Relaxed crystal structures

(H3O)Cl·H2O (P21), relaxed in r2SCAN+rVV10:
{"group": "P2_1", "cell": {"a": 4.592, "b": 5.753, "c": 6.32, "beta": 97.71}, "sites": [["Cl", "2a", 0.4559, 0, 0.2573], ["O", "2a", 1.0061, 0.8875, 0.5362], ["O", "2a", 0.9571, 0.0711, 0.879], ["H", "2a", 1.1722, 0.9426, 0.4601], ["H", "2a", 0.819, 0.9267, 0.4405], ["H", "2a", 1.1276, 0.113, 0.9808], ["H", "2a", 0.8224, 0.2037, 0.8645], ["H", "2a", 1.0006, 0.9742, 0.6861]]}

(H3O)Cl·H2O (Cm), relaxed in r2SCAN+rVV10:
{"group": "Cm", "cell": {"a": 5.833, "b": 4.702, "c": 5.726, "beta": 70.8}, "sites": [["Cl", "2a", 0, 0, 0], ["O", "2a", 0.8807, 0.5, 0.3486], ["O", "2a", 0.1202, 0.5, 0.6253], ["H", "4b", 0.9207, 0.3297, 0.2384], ["H", "4b", 0.0815, 0.3339, 0.736], ["H", "2a", 0.9909, 0.5, 0.4758]]}

(H3O)Br·H2O (Cm), relaxed in r2SCAN+rVV10:
{"group": "Cm", "cell": {"a": 6.153, "b": 4.946, "c": 5.834, "beta": 71.39}, "sites": [["Br", "2a", 0, 0, 0], ["O", "2a", 0.8798, 0.5, 0.3605], ["O", "2a", 0.1183, 0.5, 0.6208], ["H", "4b", 0.9147, 0.339, 0.2524], ["H", "4b", 0.0848, 0.3419, 0.7291], ["H", "2a", 0.9916, 0.5, 0.4826]]}

O2H5I (Cm), relaxed in r2SCAN+rVV10:
{"group": "Cm", "cell": {"a": 6.762, "b": 5.34, "c": 5.912, "beta": 73.97}, "sites": [["I", "2a", 0, 0, 0], ["O", "2a", 0.882, 0.5, 0.3741], ["O", "2a", 0.1169, 0.5, 0.6165], ["H", "4b", 0.907, 0.3517, 0.2691], ["H", "4b", 0.0931, 0.353, 0.7216], ["H", "2a", 0.9956, 0.5, 0.4916]]}

O2H5Br (C2/m), relaxed in r2SCAN+rVV10:
{"group": "C2/m", "cell": {"a": 6.152, "b": 4.95, "c": 5.818, "beta": 71.51}, "sites": [["Br", "2a", 0, 0, 0], ["O", "4i", 0.8812, 0.5, 0.3701], ["H", "8j", 0.9152, 0.3406, 0.2617], ["H", "2d", 0, 0.5, 0.5]]}

(H3O)I·H2O (Pmc21), relaxed in r2SCAN+rVV10:
{"group": "Pmc2_1", "cell": {"a": 5.011, "b": 7.157, "c": 5.57}, "sites": [["O", "2a", 0, 0.0604, 0], ["O", "2a", 0, 0.3735, 0.166], ["H", "2a", 0, 0.2052, 0.0829], ["H", "4c", 0.1555, 0.3903, 0.2703], ["H", "4c", 0.159, 0.0146, 0.5464], ["I", "2b", 0.5, 0.2517, 0.5898]]}

(H3O)Br·H2O (Pmc21), relaxed in r2SCAN+rVV10:
{"group": "Pmc2_1", "cell": {"a": 4.789, "b": 6.52, "c": 5.605}, "sites": [["O", "2a", 0, 0.0553, 0.994], ["O", "2a", 0, 0.3834, 0.2029], ["H", "2a", 0, 0.2015, 0.0923], ["H", "4c", 0.1626, 0.3939, 0.308], ["H", "4c", 0.1677, 0.0292, 0.5362], ["Br", "2b", 0.5, 0.2471, 0.5843]]}

(H3O)Br·H2O (P-1), relaxed in r2SCAN+rVV10:
{"group": "P-1", "cell": {"a": 4.485, "b": 6.484, "c": 7.366, "alpha": 120.05, "beta": 112.95, "gamma": 74.36}, "sites": [["Br", "2i", 0.2174, 0.1534, 0.827], ["O", "2i", 0.5019, 0.3672, 0.6174], ["O", "2i", 0.9224, 0.705, 0.7297], ["H", "2i", 0.7112, 0.2687, 0.6288], ["H", "2i", 0.4084, 0.3513, 0.7093], ["H", "2i", 1.0323, 0.8452, 0.7739], ["H", "2i", 0.8541, 0.7349, 0.8549], ["H", "2i", 0.7116, 0.6825, 0.5782]]}
